Relaxed structures: Pm-3m SmRh(110) on F-43m GaAs(110)

4 cells of SmRh(110) on 3 of GaAs(110), with [001] along [1-1-2]; the film is strained by −0.2% and −0.2% in the plane and +0.4% along its normal. The learned potential PET-MAD placed the film on the substrate, for up to three pairs of terminations. DFT then relaxed up to 6 Å on each side of the interface, with the rest of the substrate held and the rest of the film rigid, and the same atoms of each slab alone.

The interface (36 As, 36 Ga, 20 Rh and 20 Sm atoms), relaxed in r2SCAN+rVV10:
112
Lattice="3.9949 5.6497 0 -7.9899 5.6497 0 0 0 48" pbc="T T F"
As -0.008 1.229 7.078
As -4.003 6.878 7.078
As -0.008 6.878 7.078
Ga -2.005 2.421 7.748
Ga -6 8.071 7.748
Ga -2.005 8.071 7.748
Ga -0.001 0.015 9.232
Ga -3.996 5.665 9.232
Ga -0.001 5.665 9.232
As -5.995 4.246 9.332
As -2 4.246 9.332
As 1.995 4.246 9.332
As -0.001 1.387 11.298
Ga -1.998 2.811 11.329
As -3.996 7.037 11.298
As -0.001 7.037 11.298
Ga -5.993 8.46 11.329
Ga -1.998 8.46 11.329
Ga 0 0 13.311
As -5.992 4.237 13.311
As -1.998 4.237 13.311
As 1.998 4.237 13.311
Ga -3.995 5.65 13.311
Ga 0 5.65 13.311
As 0 1.412 15.309
Ga -1.998 2.825 15.309
Ga 1.998 2.825 15.309
As -3.995 7.062 15.309
As 0 7.062 15.309
Ga -1.998 8.475 15.309
Ga 0 0 17.306
As -5.992 4.237 17.306
As -1.998 4.237 17.306
As 1.998 4.237 17.306
Ga -3.995 5.65 17.306
Ga 0 5.65 17.306
As 0 1.412 19.303
Ga -1.998 2.825 19.303
Ga 1.998 2.825 19.303
As -3.995 7.062 19.303
As 0 7.062 19.303
Ga -1.998 8.475 19.303
Ga 0 0 21.301
As -5.992 4.237 21.301
As -1.998 4.237 21.301
As 1.998 4.237 21.301
Ga -3.995 5.65 21.301
Ga 0 5.65 21.301
As 0 1.412 23.299
Ga -1.998 2.825 23.299
Ga 1.998 2.825 23.299
As -3.995 7.062 23.299
As 0 7.062 23.299
Ga -1.998 8.475 23.299
As -2.045 4.287 25.227
Ga -3.945 11.248 25.241
As 2.01 4.274 25.272
Ga -0.017 5.649 25.297
Ga -4.053 5.659 25.289
As -1.991 9.821 25.381
As 0.043 1.539 27.066
Ga -2.059 2.775 27.093
As -4.018 7.02 27.313
As -0.064 7.022 27.309
Ga -5.93 8.557 27.281
Ga -2.035 8.491 27.521
As -1.904 3.842 29.248
As 2.19 4.435 29.25
Ga -0.013 5.465 29.239
Ga -0.551 0.989 29.303
Ga -3.833 5.947 29.514
As -2.162 9.21 29.902
Sm 0.174 8.023 31.188
Rh -0.964 2.309 31.324
Sm -6.099 7.829 31.257
Rh -3.328 7.549 31.356
Rh -5.075 5.249 31.489
Rh 0.946 5.13 31.565
Sm -3.998 10.543 31.566
Sm -1.913 5.229 31.71
Sm -1.884 9.204 33.848
Rh -2.928 3.586 33.857
Sm 0.108 3.611 33.927
Rh -6.916 6.426 33.869
Rh -0.801 6.526 33.928
Sm 2.098 6.486 33.855
Rh -4.967 9.228 33.867
Sm -3.992 6.463 33.957
Rh -0.88 2.18 36.34
Rh -4.875 5.005 36.34
Sm -1.879 5.005 36.34
Rh 1.117 5.005 36.34
Sm -5.874 7.83 36.34
Rh -2.878 7.83 36.34
Sm 0.119 7.83 36.34
Sm -3.876 10.655 36.34
Sm 0.121 3.596 38.692
Sm -3.874 6.42 38.692
Sm 2.119 6.42 38.692
Sm -1.876 9.245 38.692
Rh -2.877 3.591 38.776
Rh -6.872 6.416 38.776
Rh -0.879 6.416 38.776
Rh -4.874 9.241 38.776
Rh -0.874 2.178 40.861
Rh -4.869 5.003 40.861
Rh 1.123 5.003 40.861
Rh -2.872 7.827 40.861
Sm -1.879 5.009 41.102
Sm -5.874 7.834 41.102
Sm 0.118 7.834 41.102
Sm -3.877 10.659 41.102

The strained slab of Pm-3m SmRh(110) alone (20 Rh and 20 Sm atoms), relaxed in r2SCAN+rVV10:
40
Lattice="3.9949 5.6497 0 -7.9899 5.6497 0 0 0 23.04" pbc="T T F"
Sm -1.967 5.04 6.536
Sm -5.966 7.869 6.537
Sm 0.026 7.869 6.537
Sm -3.964 10.69 6.537
Rh -0.967 2.213 6.92
Rh -4.955 5.037 6.92
Rh 1.038 5.036 6.92
Rh -2.962 7.861 6.92
Rh -2.968 3.63 8.981
Rh -6.963 6.455 8.979
Rh -0.97 6.454 8.98
Rh -4.965 9.279 8.98
Sm 0.027 3.63 9.078
Sm -3.967 6.455 9.077
Sm 2.025 6.455 9.077
Sm -1.97 9.28 9.078
Rh -0.973 2.219 11.522
Rh -4.968 5.044 11.522
Sm -1.972 5.044 11.522
Rh 1.025 5.044 11.522
Sm -5.966 7.868 11.522
Rh -2.97 7.868 11.522
Sm 0.026 7.868 11.522
Sm -3.969 10.693 11.522
Sm 0.029 3.634 13.874
Sm -3.966 6.459 13.874
Sm 2.026 6.459 13.874
Sm -1.969 9.284 13.874
Rh -2.969 3.63 13.958
Rh -6.964 6.455 13.958
Rh -0.972 6.455 13.958
Rh -4.967 9.28 13.958
Rh -0.967 2.216 16.043
Rh -4.962 5.041 16.043
Rh 1.031 5.041 16.043
Rh -2.964 7.866 16.043
Sm -1.972 5.048 16.284
Sm -5.967 7.872 16.284
Sm 0.026 7.872 16.284
Sm -3.969 10.697 16.284
